Relaxed surfaces of BaAl4 (I4/mmm)

Miller indices refer to the conventional cell with roughly a = 4.6 Å, c = 11.4 Å. A slab's termination, or an adsorbate's site, needn't be the most stable one. Unless it was free, the lattice is the bulk crystal's, which may come from another functional.

A (100) slab (16 Al and 4 Ba atoms), relaxed in r2SCAN:
20
Lattice="4.5701 0 0 0 11.3149 0 0 0 22.6551" pbc="T T F"
Ba 0 0 7.745
Al 0 4.299 7.829
Al 0 7.015 7.829
Al 2.285 2.922 8.01
Al 2.285 8.393 8.01
Al 2.285 1.346 10.147
Al 2.285 9.969 10.147
Al 0 2.877 10.158
Ba 2.285 5.657 10.217
Al 0 8.438 10.158
Ba 0 0 12.438
Al 2.285 2.781 12.497
Al 0 4.312 12.509
Al 0 7.003 12.509
Al 2.285 8.534 12.497
Al 0 2.735 14.645
Al 0 8.579 14.645
Al 2.285 1.358 14.826
Al 2.285 9.957 14.826
Ba 2.285 5.657 14.91

A (100) slab with O added as an adsorbate (32 Al, 8 Ba and 1 O atoms), relaxed in r2SCAN with the first 20 atoms held:
41
Lattice="9.1401 0 0 0 11.3149 0 0 0 22.6551" pbc="T T F"
Ba 0 0 6.495
Ba 4.57 0 6.495
Al 0 4.299 6.579
Al 4.57 4.299 6.579
Al 0 7.015 6.579
Al 4.57 7.015 6.579
Al 2.285 2.922 6.76
Al 6.855 2.922 6.76
Al 2.285 8.393 6.76
Al 6.855 8.393 6.76
Al 2.285 1.346 8.897
Al 6.855 1.346 8.897
Al 0 2.877 8.908
Al 4.57 2.877 8.908
Al 0 8.438 8.908
Al 4.57 8.438 8.908
Al 2.285 9.969 8.897
Al 6.855 9.969 8.897
Ba 2.285 5.657 8.967
Ba 6.855 5.657 8.967
Al 2.285 2.893 11.109
Al 2.288 8.422 11.109
Al 6.855 2.758 11.249
Al 4.605 4.331 11.237
Al 9.105 4.331 11.237
Al 4.606 6.984 11.236
Al 9.107 6.985 11.237
Al 6.855 8.557 11.249
Ba 0.108 -0.001 11.332
Ba 4.46 0 11.333
Al 4.675 2.866 13.427
Al 9.033 2.865 13.427
Al 4.674 8.448 13.426
Al 9.031 8.448 13.429
O 2.286 11.313 13.384
Al 6.854 1.347 13.572
Al 2.284 1.73 13.557
Al 2.282 9.582 13.559
Al 6.853 9.967 13.573
Ba 2.284 5.657 13.666
Ba 6.854 5.657 13.696

A (100) slab with O added as an adsorbate (32 Al, 8 Ba and 1 O atoms), relaxed in r2SCAN with the first 20 atoms held:
41
Lattice="9.1401 0 0 0 11.3149 0 0 0 22.6551" pbc="T T F"
Ba 0 0 6.495
Ba 4.57 0 6.495
Al 0 4.299 6.579
Al 4.57 4.299 6.579
Al 0 7.015 6.579
Al 4.57 7.015 6.579
Al 2.285 2.922 6.76
Al 6.855 2.922 6.76
Al 2.285 8.393 6.76
Al 6.855 8.393 6.76
Al 2.285 1.346 8.897
Al 6.855 1.346 8.897
Al 0 2.877 8.908
Al 4.57 2.877 8.908
Al 0 8.438 8.908
Al 4.57 8.438 8.908
Al 2.285 9.969 8.897
Al 6.855 9.969 8.897
Ba 2.285 5.657 8.967
Ba 6.855 5.657 8.967
Ba 0 0.01 11.174
Ba 4.57 0.118 11.246
Al 4.57 4.238 11.151
Al 4.57 6.955 11.246
Al 2.302 8.519 11.24
Al 6.838 8.519 11.24
Al 2.247 2.792 11.269
Al 6.893 2.792 11.268
Al 0 4.335 11.285
Al 0 7.001 11.282
Al 4.57 8.629 13.297
Al 0 2.742 13.405
Al -0.001 8.6 13.373
Al 2.248 1.35 13.599
Al 6.891 1.351 13.599
Al 2.274 9.97 13.559
Al 6.865 9.971 13.559
Al 4.569 2.788 13.668
Ba 2.454 5.557 13.818
Ba 6.685 5.558 13.818
O 4.569 4.382 14.378

A (100) slab (32 Al and 8 Ba atoms), relaxed in r2SCAN with the first 20 atoms held:
40
Lattice="9.1401 0 0 0 11.3149 0 0 0 22.6551" pbc="T T F"
Ba 0 0 6.495
Ba 4.57 0 6.495
Al 0 4.299 6.579
Al 4.57 4.299 6.579
Al 0 7.015 6.579
Al 4.57 7.015 6.579
Al 2.285 2.922 6.76
Al 6.855 2.922 6.76
Al 2.285 8.393 6.76
Al 6.855 8.393 6.76
Al 2.285 1.346 8.897
Al 6.855 1.346 8.897
Al 0 2.877 8.908
Al 4.57 2.877 8.908
Al 0 8.438 8.908
Al 4.57 8.438 8.908
Al 2.285 9.969 8.897
Al 6.855 9.969 8.897
Ba 2.285 5.657 8.967
Ba 6.855 5.657 8.967
Ba 4.573 0 11.184
Ba 9.137 -0.001 11.184
Al 2.284 2.782 11.241
Al 6.855 2.781 11.244
Al 2.286 8.533 11.241
Al 6.855 8.533 11.244
Al 0 4.312 11.252
Al 4.569 4.311 11.252
Al 0.001 7.004 11.252
Al 4.571 7.003 11.252
Al 0 2.737 13.384
Al 4.571 2.738 13.385
Al 4.57 8.577 13.384
Al 9.138 8.576 13.386
Al 2.286 1.354 13.571
Al 6.855 1.356 13.576
Al 2.284 9.958 13.573
Al 6.854 9.958 13.576
Ba 2.285 5.657 13.656
Ba 6.855 5.657 13.659
